Relaxed crystal structures

BaMnS2 (Pnma), relaxed in r2SCAN+rVV10:
{"group": "Pnma", "cell": {"a": 6.971, "b": 4.103, "c": 13.971}, "sites": [["Ba", "4c", 0.2345, 0.25, 0.1261], ["Mn", "4c", 0.2574, 0.25, 0.8626], ["S", "4c", 0.0118, 0.25, 0.7472], ["S", "4c", 0.2529, 0.25, 0.451]]}

BaMnSe2 (Pnma), relaxed in r2SCAN+rVV10:
{"group": "Pnma", "cell": {"a": 7.405, "b": 4.275, "c": 14.436}, "sites": [["Ba", "4c", 0.2011, 0.25, 0.1298], ["Mn", "4c", 0.2703, 0.25, 0.8653], ["Se", "4c", 0.0352, 0.25, 0.7402], ["Se", "4c", 0.2594, 0.25, 0.4561]]}

RaMnS2 (Cmcm), relaxed in r2SCAN+rVV10:
{"group": "Cmcm", "cell": {"a": 4.163, "b": 14.304, "c": 7.051}, "sites": [["Ra", "4c", 0, 0.3727, 0.25], ["Mn", "4c", 0, 0.1086, 0.25], ["S", "4a", 0, 0, 0], ["S", "4c", 0, 0.6943, 0.25]]}

BaMnTe2 (Pnma), relaxed in r2SCAN+rVV10:
{"group": "Pnma", "cell": {"a": 8.089, "b": 4.568, "c": 15.209}, "sites": [["Ba", "4c", 0.1754, 0.25, 0.1337], ["Mn", "4c", 0.2683, 0.25, 0.8663], ["Te", "4c", 0.0474, 0.25, 0.7316], ["Te", "4c", 0.2629, 0.25, 0.4604]]}

SrMnS2 (Pnma), relaxed in r2SCAN+rVV10:
{"group": "Pnma", "cell": {"a": 6.992, "b": 3.944, "c": 13.28}, "sites": [["Sr", "4c", 0.1668, 0.25, 0.1348], ["Mn", "4c", 0.2982, 0.25, 0.8715], ["S", "4c", 0.0646, 0.25, 0.7383], ["S", "4c", 0.2615, 0.25, 0.4663]]}
